Relaxed surfaces of Sr6Zn3Ge2Ga2Se16 (I213)

Miller indices refer to the conventional cell with roughly a = 14.5 Å. A slab's termination, or an adsorbate's site, needn't be the most stable one. Unless it was free, the lattice is the bulk crystal's, which may come from another functional.

A (312) slab (12 Ga, 12 Ge, 96 Se, 36 Sr and 18 Zn atoms), relaxed in r2SCAN+rVV10 with the first 76 atoms held:
174
Lattice="12.5834 0 0 4.1945 31.3885 0 0 0 29.3182" pbc="T T F"
Sr 4.081 4.636 11.96
Se 6.002 7.29 12.123
Se 13.847 22.334 12.053
Se 12.311 6.984 12.158
Se 1.025 3.498 12.32
Se 10.196 19.523 12.281
Se 4.293 12.276 12.395
Zn 11.571 21.532 12.376
Ga 1.881 12.447 12.507
Se 3.922 19.706 12.529
Se 7.41 22.943 12.683
Sr 14.826 30.984 12.743
Se 7.31 3.908 12.845
Sr 4.308 23.103 12.772
Se 5.301 30.982 12.931
Se 3.922 15.909 12.975
Se 10.196 15.785 13.258
Zn 13.596 8.736 13.38
Ga 1.881 1.664 13.648
Se 4.293 1.847 13.557
Se 7.573 0.182 13.657
Zn 7.376 6.204 13.815
Se 7.573 13.196 13.787
Ge 4.82 17.936 13.848
Se 7.13 17.936 13.848
Ga 11.135 17.936 13.848
Se 13.459 17.936 13.848
Sr 8.503 25.631 13.796
Se 9.414 28.721 13.758
Zn 5.207 13.974 13.882
Se 15.699 28.061 13.852
Se 9.495 9.966 13.955
Se 11.605 25.634 13.978
Se 3.379 9.043 14.101
Sr 6.437 10.128 14.051
Se 10.555 2.491 14.287
Zn 9.402 31.099 14.284
Ge 8.18 2.354 14.428
Se 9.653 6.082 14.672
Se 13.69 12.861 14.659
Sr 8.275 20.708 14.661
Sr 10.632 12.697 14.752
Se 11.505 21.839 14.848
Se 5.458 25.392 14.821
Se 3.216 5.232 14.884
Sr 12.469 28.464 14.925
Sr 6.146 28.78 14.887
Sr 12.697 5.075 14.978
Sr 14.535 20.583 14.954
Ga 10.27 8.31 15.39
Se 14.75 23.797 15.356
Ge 12.375 23.987 15.404
Zn 15.765 26.073 15.355
Se 5.22 21.59 15.467
Ge 3.986 7.29 15.597
Se 12.681 8.297 15.594
Sr 14.535 15.655 15.588
Se 6.361 7.343 15.786
Sr 8.275 15.847 15.843
Se 1.264 2.156 15.936
Se 3.922 18.194 16.041
Se 10.196 18.5 16.007
Se 5.22 14.708 16.204
Se 14.391 30.734 16.164
Zn 11.571 1.353 16.259
Se 8.487 23.487 16.278
Ga 6.075 23.657 16.391
Se 8.117 30.916 16.412
Se 7.41 2.765 16.567
Sr 2.243 10.805 16.626
Sr 4.308 2.924 16.655
Se 11.505 15.119 16.729
Se 5.301 10.804 16.814
Se 8.117 27.119 16.859
Se 14.391 26.995 17.141
Zn 5.207 19.946 17.263
Se 13.625 30.643 7.731
Se 0.606 1.043 8.615
Se 12.324 8.604 8.667
Ga 10.899 0.614 8.919
Se 12.292 4.858 8.952
Se 6.293 4.223 9.059
Se 6.757 23.776 9.155
Se 4.507 17.42 9.367
Se 4.333 2.941 9.507
Se 9.108 6.661 9.647
Zn 13.575 29.355 9.671
Se 7.373 20.155 9.806
Ge 13.199 6.869 9.852
Zn 0.744 3.014 9.975
Se 2.955 6.768 10.027
Se 9.3 30.275 9.994
Se 7.484 14.578 10.117
Se 15.977 29.071 10.186
Sr 6.299 30.222 10.223
Ga 7.036 6.114 10.335
Sr 4.498 14.579 10.26
Se 10.454 22.538 10.364
Zn 7.375 25.651 10.402
Zn 5.308 19.289 10.517
Ge 8.099 22.39 10.503
Sr 6.641 1.391 10.748
Se 9.797 1.69 10.675
Se 9.64 26.252 10.838
Sr 10.383 9.249 10.935
Se 7.288 10.648 10.918
Sr 3.918 9.404 10.953
Se 13.868 14.435 10.986
Se 15.598 25.276 11.034
Sr 8.307 17.413 11.096
Sr 14.615 17.605 11.125
Sr 12.49 24.944 11.149
Se 10.483 12.453 11.424
Ga 10.057 28.576 11.393
Sr 10.432 4.576 11.507
Ge 8.115 12.772 11.47
Se 13.622 10.429 11.584
Se 12.519 28.425 11.551
Ge 3.844 27.301 11.691
Se 6.263 27.364 11.744
Zn 11.665 14.48 11.858
Sr 8.463 5.607 17.52
Se 11.863 11.395 17.483
Zn 9.467 10.948 17.633
Ga 5.981 12.9 17.65
Se 8.436 13.053 17.588
Se 11.751 24.408 17.648
Se 11.247 29.333 17.644
Se 2.97 7.526 17.729
Zn 11.542 17.445 17.711
Se 4.973 29.057 17.721
Se 9.425 8.614 17.786
Se 7.662 20.22 17.83
Zn 9.381 25.19 17.784
Ge 8.937 29.207 17.816
Sr 10.665 21.239 17.87
Se 13.712 21.224 17.931
Ga 15.212 29.153 17.887
Se 11.655 5.493 17.995
Se 2.2 13.695 18.054
Ge 12.444 13.535 18.406
Sr 8.764 0.438 18.52
Se 13.869 17.25 18.497
Sr 14.789 24.057 18.512
Sr 1.769 0.384 18.582
Sr 12.529 8.373 18.61
Se 7.22 16.59 18.628
Se 11.553 1.779 18.736
Ga 14.785 19.371 18.691
Se 5.339 24.12 18.693
Zn 3.911 5.484 18.912
Sr 4.24 16.179 18.858
Sr 5.302 8.819 19.085
Se 2.601 3.531 19.165
Sr 6.482 27.007 19.352
Se 6.117 5.876 19.509
Ge 8.147 18.569 19.532
Se 4.369 19.441 19.513
Ge 12.537 3.916 19.643
Sr 12.347 27.247 19.552
Zn 3.325 12.214 19.691
Sr 9.6 15.167 19.703
Se 10.497 18.174 19.785
Se 2.483 10.088 19.878
Se 5.387 13.358 19.948
Se 8.079 29.631 19.935
Se 14.295 29.564 20.027
Se 9.46 25.839 20.137
Sr 7.028 21.941 20.223
Se 11.953 13.694 20.618
Ga 11.001 24.038 20.634
Se 10.035 21.972 20.77
Se 13.165 24.727 21.103
Se 7.326 19.219 21.548

A (100) slab (8 Ga, 8 Ge, 64 Se, 24 Sr and 12 Zn atoms), relaxed in r2SCAN+rVV10 with the first 45 atoms held:
116
Lattice="14.53 0 0 0 14.53 0 0 0 29.7467" pbc="T T F"
Se 5.283 2.453 12.055
Se 9.247 4.812 12.055
Ga 4.007 10.523 12.653
Ga 10.523 11.272 12.653
Sr 0 3.633 12.83
Sr 3.435 0 13.028
Sr 7.517 0 13.028
Zn 12.652 0 13.028
Zn 1.878 7.265 13.028
Sr 7.013 7.265 13.028
Sr 11.095 7.265 13.028
Sr 0 10.898 13.225
Ga 10.523 3.258 13.402
Ga 4.007 4.007 13.402
Se 9.247 9.718 14
Se 5.283 12.077 14
Se 2.66 9.247 14.207
Se 11.87 12.548 14.207
Se 9.181 1.916 14.744
Se 2.453 2.66 14.678
Se 12.077 4.605 14.678
Se 5.349 5.349 14.744
Zn 7.265 10.898 14.782
Se 13.588 1.17 15.02
Se 0.942 6.095 15.02
Se 12.835 8.96 14.965
Se 1.695 12.835 14.965
Se 5.625 0.942 15.49
Se 8.905 6.323 15.49
Se 6.095 8.905 15.718
Se 8.435 12.89 15.718
Ge 14.169 7.626 16.299
Ge 0.361 14.169 16.299
Sr 7.265 3.633 16.408
Sr 10.898 0.252 16.66
Zn 3.633 1.878 16.66
Zn 10.898 5.387 16.66
Sr 3.633 7.013 16.66
Sr 10.898 10.7 16.66
Sr 3.633 11.095 16.66
Sr 0 3.633 16.912
Ge 7.626 7.626 17.021
Ge 6.904 14.169 17.021
Se 1.17 8.905 17.602
Se 13.36 12.89 17.602
Se 5.282 1.719 7.604
Se 9.248 5.546 7.604
Se 6.391 8.358 7.699
Se 8.139 13.437 7.699
Se 13.157 8.246 8.083
Se 1.373 13.549 8.083
Se 12.951 1.494 8.238
Se 1.579 5.771 8.238
Ge 6.717 0.416 8.783
Ge 7.813 6.849 8.783
Sr 0 10.898 9.388
Sr 7.265 10.898 9.422
Ge 14.52 0.362 9.525
Sr 3.613 3.379 9.518
Sr 10.917 3.886 9.518
Ge 0.01 6.904 9.525
Sr 3.911 7.487 9.485
Sr 10.619 14.308 9.485
Zn 11.38 8.403 9.667
Zn 3.15 13.392 9.667
Se 8.318 1.659 10.193
Se 6.212 5.606 10.193
Se 9.098 8.263 10.348
Se 5.432 13.532 10.348
Se 1.514 1.529 10.931
Se 13.016 5.736 10.931
Se 1.168 8.488 10.918
Se 13.362 13.307 10.918
Zn 7.265 3.633 11.146
Se 5.454 9.277 11.334
Se 9.076 12.518 11.334
Se 12.177 9.928 11.436
Se 2.353 11.867 11.436
Se 11.882 1.988 11.863
Se 2.648 5.277 11.863
Se 1.626 0.92 17.836
Se 12.904 6.345 17.836
Se 8.19 1.19 18.25
Se 6.34 6.075 18.25
Se 8.914 9.057 18.303
Se 5.616 12.738 18.303
Zn 0 10.898 18.573
Se 4.735 2.525 18.769
Se 9.795 4.74 18.769
Se 12.833 2.162 18.978
Se 1.697 5.103 18.978
Se 4.7 9.052 19.24
Se 9.83 12.743 19.24
Se 12.611 9.829 19.544
Se 1.919 11.966 19.544
Ga 11.271 3.496 20.243
Sr 7.265 3.633 20.193
Ga 3.259 3.769 20.243
Sr 10.693 7.481 20.172
Sr 3.837 14.314 20.172
Sr 0.175 7.454 20.269
Sr 7.265 10.898 20.286
Sr 14.355 14.341 20.269
Zn 0 3.633 20.417
Zn 3.993 7.31 20.847
Ga 3.431 10.446 20.831
Ga 11.099 11.349 20.831
Zn 10.537 14.485 20.847
Se 1.746 2.208 21.402
Se 12.784 5.057 21.402
Se 9.813 2.14 21.557
Se 4.717 5.125 21.557
Se 9.693 9.806 21.922
Se 4.837 11.989 21.922
Se 2.357 8.63 22.023
Se 12.173 13.165 22.023

A (321) slab (12 Ga, 12 Ge, 96 Se, 36 Sr and 18 Zn atoms), relaxed in r2SCAN+rVV10 with the first 63 atoms held:
174
Lattice="12.5834 0 0 -4.1945 31.3885 0 0 0 27.0207" pbc="T T F"
Se 5.301 29.738 11.529
Se 9.414 17.366 11.635
Sr 0.114 21.738 11.583
Sr 2.243 29.551 11.554
Se 6.002 5.419 11.793
Se 3.216 21.673 11.754
Se -0.272 5.496 12.091
Zn 3.182 12.659 12.158
Se 6.361 19.455 12.351
Se 9.653 21.136 12.447
Ge 3.986 19.615 12.467
Se 7.31 23.974 12.537
Zn 7.376 7.248 12.626
Se 9.653 8.113 12.625
Sr 6.437 27.099 12.592
Ge 0.626 3.363 12.66
Se 2.936 3.363 12.66
Ga 6.94 3.363 12.66
Se 9.264 3.363 12.66
Zn 9.402 15.172 12.693
Se 1.025 24.621 12.695
Sr 8.503 11.18 12.818
Se -0.979 11.36 12.789
Se -3.088 27.028 12.766
Se 5.458 12.228 12.908
Se 0.098 18.825 13.092
Zn 7.376 21.57 13.195
Ga -2.313 18.942 13.26
Sr 10.341 0.599 13.428
Se 3.216 8.445 13.436
Se -0.815 15.189 13.477
Sr 0.114 8.56 13.578
Se -3.169 30.88 13.649
Sr 4.081 0.682 13.736
Se 5.301 16.101 13.684
Sr 4.081 23.95 13.683
Se 3.379 27.304 13.659
Sr 2.243 16.216 13.833
Sr -2.243 24.257 13.765
Zn 1.013 26.634 14.066
Ge -0.209 13.006 14.215
Ga -2.313 28.684 14.201
Se 0.098 28.888 14.184
Se 3.116 31.066 14.288
Sr 4.081 5.636 14.443
Se 2.166 12.986 14.411
Ga 6.075 14.03 14.401
Se 8.487 13.943 14.586
Sr 10.341 5.411 14.669
Se 3.379 19.163 14.726
Se -0.272 2.789 14.791
Se 6.002 3.086 14.873
Se 7.31 6.616 15.037
Se -0.272 21.983 14.98
Zn 1.013 19.85 15.103
Se 6.361 29.215 15.1
Se 6.002 21.763 15.196
Ge 3.986 29.035 15.181
Sr 6.437 18.341 15.437
Se 9.495 18.528 15.412
Se 1.025 6.155 15.518
Sr 4.308 10.528 15.467
Se 7.41 10.463 15.637
Se 4.972 28.711 7.783
Se 3.44 1.706 7.918
Se 1.856 16.781 7.874
Sr 0.414 1.579 8.228
Se 8.087 16.967 8.156
Se 9.963 1.114 8.464
Se 6.956 3.764 8.529
Se 5.409 19.499 8.5
Se 2.287 30.743 8.547
Zn 7.593 1.51 8.584
Se 0.777 4.536 8.563
Se 9.514 6.908 8.741
Se 5.067 14.539 8.677
Zn 3.569 18.186 8.669
Se -1.181 14.77 8.809
Se 7.363 22.58 8.762
Zn -1.004 22.597 8.901
Sr 6.633 6.616 9.038
Sr 4.328 22.351 9.034
Se 1.285 23.352 8.985
Ga 2.918 15.09 9.134
Se -1.134 20.242 9.092
Ge 9.273 15.371 9.192
Zn 5.188 26.903 9.207
Se 8.536 29.99 9.233
Ga 6.06 30.188 9.286
Ge 4.64 0.461 9.413
Se 3.337 7.185 9.601
Se 7.599 26.396 9.59
Sr 8.435 19.87 9.721
Sr 3.802 4.036 9.777
Sr 10.21 4.124 9.772
Se 9.287 10.825 9.806
Sr 6.132 11.888 9.812
Se 0.927 27.392 9.789
Zn 0.802 6.487 9.89
Sr -0.31 11.799 9.909
Sr -2.078 27.593 9.961
Ga 10.135 8.584 10.236
Sr -0.151 17.461 10.211
Se -0.017 8.738 10.333
Ge 8.075 24.18 10.258
Se -2.094 24.261 10.299
Se 3.092 10.931 10.367
Ga 1.698 25.312 10.416
Se 4.171 25.194 10.544
Sr 6.138 16.724 10.67
Se 8.099 14.153 10.829
Se -0.801 30.529 10.942
Se 1.725 14.278 10.983
Se 6.287 9.036 11.136
Se 12.243 1.802 11.187
Ge 3.892 8.826 11.21
Se 3.079 17.823 11.193
Zn -3.243 31.067 11.216
Se 5.949 1.481 11.431
Se 6.224 25.58 15.537
Se -0.334 25.727 16.022
Zn 7.415 1.42 16.053
Se 10.543 8.327 16.151
Ge 8.187 8.388 16.335
Sr -1.99 15.813 16.345
Se -1.003 12.812 16.449
Se 9.199 23.202 16.35
Se 1.22 9.861 16.468
Sr 0.077 0.008 16.58
Se 5.176 13.486 16.625
Ga 6.886 23.481 16.62
Se 2.842 23.697 16.592
Se -2.875 28.419 16.577
Zn 0.947 4.048 16.686
Ge 0.512 23.565 16.661
Zn 7.284 27.572 16.741
Se 3.237 0.18 16.825
Se 9.68 1.027 16.808
Se 1.173 15.676 16.839
Se 4.169 7.497 16.924
Sr 0.252 28.681 17.084
Zn -1.092 10.467 17.225
Ga 1.724 7.625 17.375
Zn 5.389 15.681 17.403
Sr -2.009 20.701 17.443
Se 3.263 28.579 17.369
Ge 4.331 2.046 17.519
Ga 2.179 17.608 17.489
Sr 4.139 21.074 17.491
Se 3.417 4.11 17.587
Sr 6.468 5.074 17.575
Sr 2.028 12.684 17.551
Se 1.165 19.7 17.574
Ga 10.593 2.941 17.749
Se 9.547 4.983 17.794
Se 7.767 15.79 17.908
Se 4.437 17.704 18.113
Sr -2.798 25.47 18.103
Sr 4.731 25.819 18.159
Sr 7.59 11.748 18.34
Se 6.438 1.843 18.353
Zn 5.247 8.91 18.437
Se 7.474 19.836 18.417
Se 0.181 2.617 18.485
Se 7.535 8 18.626
Ge 8.56 17.877 18.616
Se 5.994 23.113 18.779
Se -0.427 23.186 18.751
Se 4.599 11.055 18.88
Se -1.823 17.782 19.017
Se 7.325 27.073 19.034
Sr 10.768 7.696 19.149
Se 10.354 10.741 19.272
Se 1.038 6.997 19.46

A (310) slab (12 Ga, 12 Ge, 96 Se, 36 Sr and 18 Zn atoms), relaxed in r2SCAN+rVV10 with the first 89 atoms held:
174
Lattice="14.53 0 0 -7.265 22.974 0 0 0 31.0035" pbc="T T F"
Sr 0 0.187 12.118
Sr 10.898 11.407 12.295
Ga -3.258 22.5 12.293
Se 9.925 6.295 12.415
Se 4.812 21.101 12.457
Zn 7.265 1.664 12.61
Se 8.207 9.561 12.647
Se 1.64 10.079 12.579
Zn 3.633 18.973 12.571
Se -0.942 17.193 12.724
Se 1.982 6.342 12.927
Sr 3.633 3.509 13.017
Se 5.625 17.567 13.09
Se -1.916 20.803 13.141
Zn -1.878 14.933 13.204
Sr 3.435 14.933 13.204
Sr 7.517 14.933 13.204
Se -1.916 9.063 13.268
Se 5.625 12.299 13.319
Sr 10.898 3.384 13.392
Se 9.247 0.55 13.482
Se -0.942 12.673 13.684
Zn 0 5.228 13.798
Zn 3.633 10.893 13.838
Se 1.64 19.787 13.829
Se -6.323 20.305 13.762
Se 2.66 0.597 13.994
Se 4.812 8.765 13.952
Ga 11.272 7.366 14.116
Sr -3.633 18.459 14.114
Sr 7.265 6.705 14.291
Se 12.835 1.225 14.506
Se 9.181 12.699 14.479
Ge 0.361 17.922 14.582
Se 6.095 1.923 14.796
Ga 3.258 7.129 14.827
Ge 6.904 18.608 14.81
Se 12.548 5.596 15.164
Se 2.453 12.526 15.206
Se 1.17 3.71 15.392
Sr 0 10.099 15.422
Se 1.695 16.235 15.425
Se 4.605 5.252 15.546
Se -2.66 15.425 15.458
Zn -5.387 21.825 15.502
Sr -0.252 21.825 15.502
Sr 3.83 21.825 15.502
Se 8.96 4.442 15.578
Sr 7.265 10.577 15.581
Se 8.435 16.967 15.611
Se 9.718 8.15 15.798
Se 5.283 15.08 15.839
Ge -0.361 2.069 16.193
Ga -4.007 13.548 16.177
Se -1.17 18.754 16.207
Ge 7.626 2.754 16.422
Se 1.916 7.978 16.524
Se 5.57 19.451 16.497
Sr 0 13.972 16.713
Sr 3.633 2.218 16.89
Ga 4.007 13.311 16.887
Se -4.605 20.08 17.009
Se -2.453 11.911 17.051
Se 0.942 0.371 17.242
Se 8.905 0.89 17.174
Zn 10.898 9.784 17.166
Zn 7.265 15.448 17.205
Se 6.323 8.003 17.319
Se 1.982 20.127 17.521
Sr 3.633 17.293 17.612
Se -1.64 8.377 17.684
Se 5.349 11.613 17.736
Sr 0.252 5.744 17.799
Zn 5.387 5.744 17.799
Sr 10.7 5.744 17.799
Se 12.89 3.11 17.914
Se -1.916 22.848 17.862
Sr -3.633 17.168 17.986
Se 9.247 14.334 18.077
Se 6.323 3.484 18.279
Zn 10.898 1.703 18.433
Se 8.905 10.597 18.424
Se 0.942 11.116 18.357
Zn 0 19.013 18.393
Se 4.812 22.55 18.547
Se 2.66 14.381 18.589
Sr 3.633 9.269 18.709
Ga -3.258 21.15 18.711
Sr 7.265 20.489 18.885
Se 2.61 15.518 7.871
Se -2.089 22.087 7.864
Se -0.48 3.626 8.013
Se 5.523 3.713 8.418
Se 9.016 16.392 8.536
Se 5.483 18.426 8.544
Sr 2.825 0.87 8.816
Se 7.18 22.498 8.757
Sr 7.095 1.159 8.936
Zn 13.452 1.619 9.069
Sr 3.794 13.029 9.088
Sr 4.59 21.153 9.1
Se 1.715 6.362 9.262
Se 7.335 6.861 9.261
Ga 4.026 16.759 9.303
Zn -2.978 20.473 9.259
Se -2.171 18.188 9.393
Zn 7.708 14.873 9.725
Sr 0.115 15.849 9.774
Se 1.792 21.904 9.849
Se 5.365 10.421 9.883
Ge 0.468 4.483 9.969
Ge 6.788 4.676 10.093
Se -1.106 10.96 10.152
Ga -3.773 16.443 10.186
Se 5.446 15.058 10.557
Sr 7.725 18.772 10.574
Se 8.466 12.76 10.727
Se -4.741 21.366 10.716
Se -2.521 14.487 10.845
Se 11.866 1.621 10.92
Sr 4.163 7.63 10.888
Se 1.595 2.653 10.999
Se 8.458 3.154 10.951
Sr -0.176 7.999 11.06
Se 1.656 13.591 11.104
Se 2.477 17.48 11.079
Sr 0.039 19.73 11.1
Zn 8.421 7.623 11.17
Se 5.189 1.319 11.315
Ge 6.794 11.233 11.52
Se -1.194 5.077 11.612
Ga 3.198 22.77 11.592
Ge 0.259 11.832 11.787
Se 5.709 5.36 12.096
Se -5.079 16.914 12.13
Se -1.611 15.106 19.14
Ge 7.519 8.82 19.218
Se 2.244 3.32 19.308
Ga 3.162 20.881 19.444
Ge -0.472 9.415 19.484
Se 6.118 15.571 19.478
Se -2.003 19.389 19.733
Sr 7.326 0.948 19.883
Se 9.765 3.233 19.898
Se 8.964 7.117 19.947
Sr -3.372 12.652 19.926
Zn 1.38 12.86 19.884
Sr -0.055 1.518 20.021
Sr 7.003 12.549 19.974
Se 4.71 6.265 20.102
Se 1.291 17.61 20.111
Se 1.205 7.945 20.298
Zn 3.483 1.334 20.379
Ge 0.26 15.631 20.357
Se -5.432 17.987 20.425
Se -4.864 22.196 20.425
Ge 8.178 15.946 20.491
Se 4.81 19.475 20.482
Se -1.697 5.469 20.554
Se 6.174 9.688 20.89
Ga 3.529 4.424 21.07
Sr 7.373 4.833 21.135
Se 1.671 21.733 21.107
Se -1.884 10.215 21.166
Zn 0.485 5.894 21.467
Se 5.084 2.535 21.688
Ga 11.306 3.753 21.725
Se 8.952 14.216 21.794
Se 0.699 13.94 21.872
Sr 11.145 7.51 21.951
Sr 4.35 22.112 22.071
Se 12.657 1.925 22.411
Se 2.015 4.829 22.831
Se 9.903 5.034 23.138

A (110) slab (8 Ga, 8 Ge, 64 Se, 24 Sr and 12 Zn atoms), relaxed in r2SCAN+rVV10 with the first 30 atoms held:
116
Lattice="12.5834 0 0 -4.1945 23.7275 0 0 0 25.6743" pbc="T T F"
Zn 1.013 5.165 11.597
Zn 5.207 17.029 11.597
Se 3.379 4.398 11.762
Se 7.573 16.262 11.762
Se 6.002 10.137 12.123
Se -2.387 22.001 12.123
Se -0.272 9.859 12.256
Se 3.922 21.723 12.256
Se 9.495 4.367 12.696
Sr 10.341 7.312 12.659
Se 1.106 16.231 12.696
Sr 1.952 19.176 12.659
Zn 9.402 0.051 12.837
Sr 6.437 4.243 12.837
Sr 4.081 7.576 12.837
Zn 1.013 11.915 12.837
Sr -1.952 16.107 12.837
Sr 8.275 19.44 12.837
Se 5.301 1.401 12.978
Sr 2.243 1.586 13.015
Se 9.495 13.265 12.978
Sr 6.437 13.45 13.015
Se 11.768 0.577 13.418
Se 3.379 12.441 13.418
Se 1.025 6.618 13.551
Se 5.22 18.482 13.551
Se 7.31 7.178 13.912
Se -1.079 19.042 13.912
Zn 7.376 9.665 14.077
Zn -1.013 21.528 14.077
Se 3.215 4.513 7.734
Se 7.234 16.412 7.82
Sr 10.39 7.553 8.211
Se 5.884 9.781 8.166
Se -2.656 21.807 8.232
Sr 4.108 7.335 8.343
Se -0.259 9.96 8.316
Sr 4.219 16.428 8.252
Sr 8.346 19.19 8.343
Se 4.05 21.977 8.331
Se 1.279 16.159 8.628
Se 9.696 4.594 8.698
Zn -0.594 22.915 8.797
Zn -0.806 16.776 9.423
Zn 7.564 4.979 9.52
Ge 3.956 3.461 9.601
Se -2.199 14.852 9.566
Se 0.777 21.132 9.647
Se 6.278 2.967 9.692
Ge 8.018 15.14 9.69
Se 7.317 12.931 9.789
Se 3.024 1.223 9.853
Se -0.105 6.682 10.073
Sr 4.244 11.732 10.144
Ge 0.567 8.942 10.24
Ga 6.863 9.001 10.163
Se 3.892 18.613 10.181
Ga -1.506 20.802 10.243
Ge 4.733 20.866 10.176
Sr 8.221 23.723 10.215
Se 9.191 9.028 10.411
Sr -2.074 11.816 10.408
Se -2.159 18.483 10.41
Se 7.074 20.832 10.438
Se 6.144 6.633 10.471
Se 2.886 9.023 10.45
Sr 2.374 23.724 10.452
Se 9.476 1.073 10.593
Se 1.076 12.795 10.563
Se 0.117 3.062 10.823
Ga 10.322 3.337 10.758
Se 4.253 14.88 10.794
Ga 1.799 15.054 10.775
Ga 6.136 0.334 14.897
Se 9.647 9.843 14.902
Ga 10.235 12.168 14.924
Se 1.324 21.687 14.867
Se 8.505 0.22 15.102
Se 0.072 12.242 15.096
Sr 10.409 2.723 15.198
Se 3.068 9.194 15.226
Se 5.185 15.103 15.249
Se 8.473 17.171 15.177
Se 7.397 21.029 15.233
Se 4.261 5.243 15.287
Sr 2.117 14.768 15.287
Ga 1.856 5.401 15.441
Sr 0.005 9.069 15.446
Ge 3.958 11.351 15.44
Ga 6 17.28 15.505
Sr 4.354 20.669 15.544
Ge 8.106 23.245 15.496
Se -2.067 23.302 15.48
Se 6.303 11.177 15.646
Se 2.169 18.173 15.8
Se 10.408 6.452 15.865
Se 0.788 3.356 16.042
Se 7.678 3.964 15.971
Ge -0.149 18.233 15.984
Ge 7.995 6.325 16.063
Se -0.671 15.918 16.103
Zn 9.6 15.324 16.166
Zn 5.383 3.37 16.25
Zn -0.431 5.238 16.913
Se 5.294 1.194 17.045
Se 9.223 13.19 16.974
Se 11.502 0.555 17.336
Sr 4.315 7.51 17.328
Sr 8.481 19.257 17.326
Se 1.288 6.833 17.433
Se 3.271 12.463 17.367
Sr 6.196 13.485 17.45
Sr -0.132 22.244 17.417
Se 5.604 18.445 17.52
Se -1.06 19.393 17.854
Se 7.218 7.327 17.956
